Relaxed surfaces of NiAu2Ga6 (P-3m1)

Miller indices refer to the conventional cell with roughly a = 4.2 Å, c = 10.4 Å. A slab's termination, or an adsorbate's site, needn't be the most stable one. Unless it was free, the lattice is the bulk crystal's, which may come from another functional.

A (0001) slab (2 Au, 6 Ga and 1 Ni atoms), relaxed in r2SCAN:
9
Lattice="4.1563 0 0 -2.0781 3.5994 0 0 0 23.0502" pbc="T T F"
Ga 0 2.4 7.007
Au 2.078 1.2 7.984
Ga 0 0 9.166
Ga 2.078 1.2 10.841
Ni 0 0 11.525
Ga 0 2.4 12.209
Ga 0 0 13.884
Au 0 2.4 15.066
Ga 2.078 1.2 16.044

A (0001) slab with CO2H added as an adsorbate (6 Au, 1 C, 18 Ga, 1 H, 3 Ni and 2 O atoms), relaxed in r2SCAN with the first 15 atoms held:
31
Lattice="0 7.1988 0 -6.2344 3.5994 0 0 0 23.0502" pbc="T T F"
Ga -4.156 2.4 5.757
Ga 0 2.4 5.757
Ga -2.078 5.999 5.757
Au -2.078 1.2 6.734
Au -4.156 4.799 6.734
Au 0 4.799 6.734
Ga 0 0 7.916
Ga -2.078 3.599 7.916
Ga -4.156 7.199 7.916
Ga -2.078 1.2 9.591
Ga -4.156 4.799 9.591
Ga 0 4.799 9.591
Ni 0 0 10.275
Ni -2.078 3.599 10.275
Ni -4.156 7.199 10.275
Ga -2.067 5.998 10.781
Ga -0.012 2.386 10.948
Ga -4.166 9.594 10.945
Ga -2.1 3.484 12.622
Ga -4.287 7.184 12.614
Ga -6.152 3.604 12.67
Au -2.179 5.937 13.402
Au -0.021 2.452 13.899
Au -4.066 9.467 13.874
Ga -0.116 4.93 14.631
Ga -4.175 4.727 14.694
Ga -1.912 8.145 14.733
C -0.612 5.921 16.383
O -1.213 7.005 16.463
O -0.199 5.363 17.522
H -0.463 5.949 18.254

A (0001) slab with CO2H added as an adsorbate (6 Au, 1 C, 18 Ga, 1 H, 3 Ni and 2 O atoms), relaxed in r2SCAN with the first 15 atoms held:
31
Lattice="0 7.1988 0 -6.2344 3.5994 0 0 0 23.0502" pbc="T T F"
Ga -4.156 2.4 5.757
Ga 0 2.4 5.757
Ga -2.078 5.999 5.757
Au -2.078 1.2 6.734
Au -4.156 4.799 6.734
Au 0 4.799 6.734
Ga 0 0 7.916
Ga -2.078 3.599 7.916
Ga -4.156 7.199 7.916
Ga -2.078 1.2 9.591
Ga -4.156 4.799 9.591
Ga 0 4.799 9.591
Ni 0 0 10.275
Ni -2.078 3.599 10.275
Ni -4.156 7.199 10.275
Ga -6.228 5.989 10.763
Ga -4.157 2.409 10.945
Ga -2.071 6.017 10.945
Ga -2.144 3.736 12.617
Ga -4.055 7.268 12.624
Ga -6.186 10.724 12.669
Au -0.01 2.535 13.374
Au -3.97 2.368 13.893
Au -2.122 6.001 13.913
Ga -4.343 4.837 14.562
Ga -6.171 8.459 14.692
Ga -1.736 1.18 14.755
C -5.413 4.805 16.349
O -0.416 1.176 16.426
H -3.828 4.796 17.368
O -4.782 4.776 17.526

A (0001) slab with CO2H added as an adsorbate (6 Au, 1 C, 18 Ga, 1 H, 3 Ni and 2 O atoms), relaxed in r2SCAN with the first 15 atoms held:
31
Lattice="0 7.1988 0 -6.2344 3.5994 0 0 0 23.0502" pbc="T T F"
Ga -4.156 2.4 5.757
Ga 0 2.4 5.757
Ga -2.078 5.999 5.757
Au -2.078 1.2 6.734
Au -4.156 4.799 6.734
Au 0 4.799 6.734
Ga 0 0 7.916
Ga -2.078 3.599 7.916
Ga -4.156 7.199 7.916
Ga -2.078 1.2 9.591
Ga -4.156 4.799 9.591
Ga 0 4.799 9.591
Ni 0 0 10.275
Ni -2.078 3.599 10.275
Ni -4.156 7.199 10.275
Ga -0.003 2.402 10.817
Ga -4.148 2.395 10.947
Ga -2.07 5.994 10.947
Ga -4.073 7.197 12.612
Ga -6.191 10.727 12.612
Ga -2.18 3.658 12.664
Au -6.173 5.964 13.465
Au -2.058 6.101 13.866
Au -4.234 9.53 13.866
Ga -1.993 1.389 14.68
Ga -0.122 4.631 14.68
Ga -4.134 4.786 14.722
O -1.561 1.987 16.536
O -0.423 3.958 16.536
C -0.939 2.942 17.069
H -0.836 2.882 18.162

A (0001) slab with CO2H added as an adsorbate (6 Au, 1 C, 18 Ga, 1 H, 3 Ni and 2 O atoms), relaxed in r2SCAN with the first 15 atoms held:
31
Lattice="0 7.1988 0 -6.2344 3.5994 0 0 0 23.0502" pbc="T T F"
Ga -4.156 2.4 5.757
Ga 0 2.4 5.757
Ga -2.078 5.999 5.757
Au -2.078 1.2 6.734
Au -4.156 4.799 6.734
Au 0 4.799 6.734
Ga 0 0 7.916
Ga -2.078 3.599 7.916
Ga -4.156 7.199 7.916
Ga -2.078 1.2 9.591
Ga -4.156 4.799 9.591
Ga 0 4.799 9.591
Ni 0 0 10.275
Ni -2.078 3.599 10.275
Ni -4.156 7.199 10.275
Ga -4.156 2.4 10.949
Ga -6.231 5.995 10.937
Ga -2.082 5.995 10.937
Ga -2.051 3.568 12.612
Ga -4.156 7.228 12.639
Ga -0.027 7.168 12.612
Au -0.027 2.352 13.737
Au -2.052 5.952 13.737
Au -4.156 2.455 13.765
Ga -4.156 4.851 14.755
Ga -6.138 8.333 14.819
Ga -2.175 8.333 14.819
O -4.156 4.906 16.655
O -4.156 7.157 16.676
C -4.156 6.067 17.235
H -4.156 5.992 18.335

A (0001) slab (6 Au, 18 Ga and 3 Ni atoms), relaxed in r2SCAN with the first 15 atoms held:
27
Lattice="0 7.1988 0 -6.2344 3.5994 0 0 0 23.0502" pbc="T T F"
Ga -4.156 2.4 5.757
Ga 0 2.4 5.757
Ga -2.078 5.999 5.757
Au -2.078 1.2 6.734
Au -4.156 4.799 6.734
Au 0 4.799 6.734
Ga 0 0 7.916
Ga -2.078 3.599 7.916
Ga -4.156 7.199 7.916
Ga -2.078 1.2 9.591
Ga -4.156 4.799 9.591
Ga 0 4.799 9.591
Ni 0 0 10.275
Ni -2.078 3.599 10.275
Ni -4.156 7.199 10.275
Ga -4.156 2.4 10.979
Ga 0 2.4 10.978
Ga -2.078 5.999 10.979
Ga -6.234 3.599 12.618
Ga -2.077 3.599 12.619
Ga -4.156 7.198 12.618
Au -4.155 2.399 13.792
Au -6.233 5.998 13.793
Au -2.077 5.998 13.792
Ga -2.077 1.2 14.764
Ga -4.155 4.799 14.768
Ga 0.001 4.799 14.764
